Relaxed structures: W6NiGa

Biaxial strain was applied to W6NiGa in the (110) plane. Positive strain is tensile. The atoms and the rest of the lattice relaxed, so that the only stress is the imposed one.

W6NiGa (Pm-3), +1.2% biaxial strain in the (110) plane, relaxed in r2SCAN (VASP):
{"group": "P2/m", "cell": {"a": 4.94, "b": 4.995, "c": 4.941, "beta": 91.26}, "sites": [["Ga", "1h", 0.5, 0.5, 0.5], ["Ni", "1a", 0, 0, 0], ["W", "2k", 0, 0.2501, 0.5], ["W", "2m", 0.4993, 0, 0.7495], ["W", "2n", 0.2501, 0.5, 0.9976]]}

W6NiGa (Pm-3), +1.2% biaxial strain in the (110) plane, relaxed in PBEsol (VASP):
{"group": "P2/m", "cell": {"a": 4.919, "b": 4.974, "c": 4.92, "beta": 91.26}, "sites": [["Ga", "1h", 0.5, 0.5, 0.5], ["Ni", "1a", 0, 0, 0], ["W", "2k", 0, 0.25, 0.5], ["W", "2m", 0.4989, 0, 0.7496], ["W", "2n", 0.2501, 0.5, 0.9981]]}

W6NiGa (Pm-3), +2.4% biaxial strain in the (110) plane, relaxed in r2SCAN (VASP):
{"group": "P2/m", "cell": {"a": 4.946, "b": 5.054, "c": 4.949, "beta": 92.5}, "sites": [["Ga", "1h", 0.5, 0.5, 0.5], ["Ni", "1a", 0, 0, 0], ["W", "2k", 0, 0.2498, 0.5], ["W", "2m", 0.4982, 0, 0.7493], ["W", "2n", 0.2497, 0.5, 0.9951]]}

W6NiGa (Pm-3), +2.4% biaxial strain in the (110) plane, relaxed in PBEsol (VASP):
{"group": "P2/m", "cell": {"a": 4.925, "b": 5.033, "c": 4.927, "beta": 92.5}, "sites": [["Ga", "1h", 0.5, 0.5, 0.5], ["Ni", "1a", 0, 0, 0], ["W", "2k", 0, 0.2498, 0.5], ["W", "2m", 0.4978, 0, 0.7493], ["W", "2n", 0.2497, 0.5, 0.9958]]}

W6NiGa (Pm-3), +3.6% biaxial strain in the (110) plane, relaxed in r2SCAN (VASP):
{"group": "P2/m", "cell": {"a": 4.953, "b": 5.113, "c": 4.958, "beta": 93.71}, "sites": [["Ga", "1h", 0.5, 0.5, 0.5], ["Ni", "1a", 0, 0, 0], ["W", "2k", 0, 0.2494, 0.5], ["W", "2m", 0.4972, 0, 0.749], ["W", "2n", 0.2491, 0.5, 0.9924]]}

W6NiGa (Pm-3), +3.6% biaxial strain in the (110) plane, relaxed in PBEsol (VASP):
{"group": "P2/m", "cell": {"a": 4.932, "b": 5.091, "c": 4.936, "beta": 93.72}, "sites": [["Ga", "1h", 0.5, 0.5, 0.5], ["Ni", "1a", 0, 0, 0], ["W", "2k", 0, 0.2494, 0.5], ["W", "2m", 0.4969, 0, 0.749], ["W", "2n", 0.2492, 0.5, 0.993]]}

W6NiGa (Pm-3), +3.6% biaxial strain in the (110) plane, other dimensions held, relaxed in r2SCAN (VASP):
{"group": "P2/m", "cell": {"a": 5.025, "b": 5.113, "c": 5.025, "beta": 92.03}, "sites": [["Ga", "1h", 0.5, 0.5, 0.5], ["Ni", "1a", 0, 0, 0], ["W", "2k", 0, 0.2498, 0.5], ["W", "2m", 0.498, 0, 0.7493], ["W", "2n", 0.2497, 0.5, 0.9952]]}

W6NiGa (Pm-3), +3.6% biaxial strain in the (110) plane, other dimensions held, relaxed in PBEsol (VASP):
{"group": "P2/m", "cell": {"a": 5.004, "b": 5.091, "c": 5.004, "beta": 92.03}, "sites": [["Ga", "1h", 0.5, 0.5, 0.5], ["Ni", "1a", 0, 0, 0], ["W", "2k", 0, 0.2498, 0.5], ["W", "2m", 0.4978, 0, 0.7493], ["W", "2n", 0.2498, 0.5, 0.9958]]}
